Relaxed surfaces of C3Si2Be2 (R3m)

Miller indices refer to the conventional cell with roughly a = 3.1 Å, c = 22.6 Å. A slab's termination, or an adsorbate's site, needn't be the most stable one. Unless it was free, the lattice is the bulk crystal's, which may come from another functional.

A (0001) slab (4 Be, 6 C and 4 Si atoms), relaxed in r2SCAN with the first 4 atoms held:
14
Lattice="3.0819 0 0 -1.541 2.669 0 0 0 27.1005" pbc="T T F"
C 1.541 0.89 12.04
Si 0 1.779 12.55
C 0 1.779 14.551
Si 1.541 0.89 15.085
C 0 0 7.087
Si 0 1.779 7.328
Be 0 0 9.01
C 0 1.779 9.441
Be 1.541 0.89 10.225
Be 0 1.779 16.726
C 1.541 0.89 17.053
Be 0 0 17.931
C 0 0 19.788
Si 1.541 0.89 20.134

A (11-20) slab (14 Be, 21 C and 14 Si atoms), relaxed in r2SCAN:
49
Lattice="5.338 0 0 1.7793 7.6907 0 0 0 22.9657" pbc="T T F"
C 5.283 0.084 6.843
C 3.589 2.672 6.846
Si 5.339 3.183 6.949
Be 3.628 4.551 6.883
C 5.346 4.978 6.921
Be 6.748 6.113 6.97
Si 3.724 0.852 7.074
C 2.647 0.088 8.346
Si 0.864 0.587 8.34
Be 4.394 5.998 8.268
C 0.939 2.564 8.408
Si 2.698 3.126 8.406
Be 6.24 4.714 8.445
C 2.679 5.054 8.36
C 5.343 0.073 9.93
Si 3.562 0.574 9.943
C 3.575 2.568 9.95
Be 3.587 4.831 9.924
Be 1.764 5.997 9.932
Si 5.35 3.105 9.958
C 5.359 5.039 9.965
C 2.668 0.048 11.483
Si 0.89 0.568 11.483
C 0.919 2.561 11.483
Si 2.695 3.118 11.483
Be 6.26 4.773 11.483
C 2.693 5.054 11.483
Be 4.484 5.966 11.483
C 5.343 0.073 13.035
Si 3.562 0.574 13.023
C 3.575 2.568 13.016
Si 5.35 3.105 13.008
Be 3.587 4.831 13.041
C 5.359 5.039 13.001
Be 1.764 5.997 13.034
Be 6.24 4.714 14.52
C 2.647 0.088 14.619
Si 0.864 0.587 14.625
C 0.939 2.564 14.558
Si 2.698 3.126 14.56
C 2.679 5.054 14.606
Be 4.394 5.998 14.698
Si 3.724 0.852 15.892
Si 5.339 3.183 16.016
C 5.346 4.978 16.044
Be 6.748 6.113 15.996
C 5.283 0.084 16.122
C 3.589 2.672 16.119
Be 3.628 4.551 16.083

A (10-11) slab (8 Be, 12 C and 8 Si atoms), relaxed in r2SCAN with the first 14 atoms held:
28
Lattice="3.0819 0 0 -1.541 7.742 0 0 0 23.3036" pbc="T T F"
Be 0 4.967 9.511
C 0 2.776 9.765
Si 0 0.788 9.995
C 1.541 5.334 10.365
Si 1.541 3.409 10.587
C 1.541 0.384 10.937
Be 0 6.364 11.141
Be 1.541 5.274 12.163
C 1.541 3.083 12.416
Si 1.541 1.095 12.646
C 0 5.641 13.016
Si 0 3.715 13.239
C 0 0.69 13.589
Be 1.541 6.671 13.792
Be 1.541 4.446 6.949
C 1.541 2.559 7.111
Si 1.541 0.818 7.538
C 0 5.002 7.692
Si 0 3.126 7.934
C 0 0.086 8.171
Be 1.541 6.021 8.338
Be 0 5.49 14.857
C 0 3.43 15.079
Si 0 1.453 15.345
C 1.541 5.922 15.737
Si 1.541 4.046 15.907
C 1.541 0.996 16.144
Be 0 7.01 16.259

A (1 0 -1 13) slab (14 Be, 21 C and 14 Si atoms), relaxed in r2SCAN with the first 21 atoms held:
49
Lattice="3.0819 0 0 -1.541 13.8893 0 0 0 25.4026" pbc="T T F"
Be 0 4.137 10.746
Be 0 6.283 10.732
C 1.541 9.487 10.733
C 1.541 5.025 11.017
C 1.541 0.693 11.105
Si 0 1.729 11.153
Si 1.541 11.251 11.294
Be 1.541 6.359 12.224
Be 1.541 8.505 12.21
C 0 11.71 12.211
C 0 7.247 12.495
C 0 2.915 12.583
Si 1.541 3.952 12.631
Si 0 13.474 12.772
C 0 0.043 13.689
Be 0 8.582 13.702
Be 0 10.728 13.688
C 1.541 9.47 13.973
C 1.541 5.138 14.061
Si 0 6.174 14.109
Si 0 1.807 14.249
Si 0 3.777 7.399
Be 0 1.434 7.658
C 1.541 4.787 7.779
C 1.541 0.469 8.078
Be 1.541 13.316 8.139
Si 1.541 6.377 8.602
C 0 7.202 9.144
Be 1.541 1.735 9.319
Be 1.541 3.904 9.376
C 0 2.823 9.535
C 1.541 12.335 9.637
Si 0 13.259 9.765
Si 0 8.784 10.129
Be 1.541 12.782 15.071
C 1.541 2.319 15.158
Be 1.541 10.694 15.315
C 0 11.71 15.385
C 0 7.328 15.477
Si 1.541 4.143 15.729
Si 1.541 8.293 15.742
Be 1.541 1.146 16.498
C 0 4.655 16.519
Be 0 12.99 16.641
C 0 0.196 16.898
C 1.541 9.651 16.911
Si 0 10.548 17.153
C 0 12.007 18.296
Si 1.541 12.893 18.285
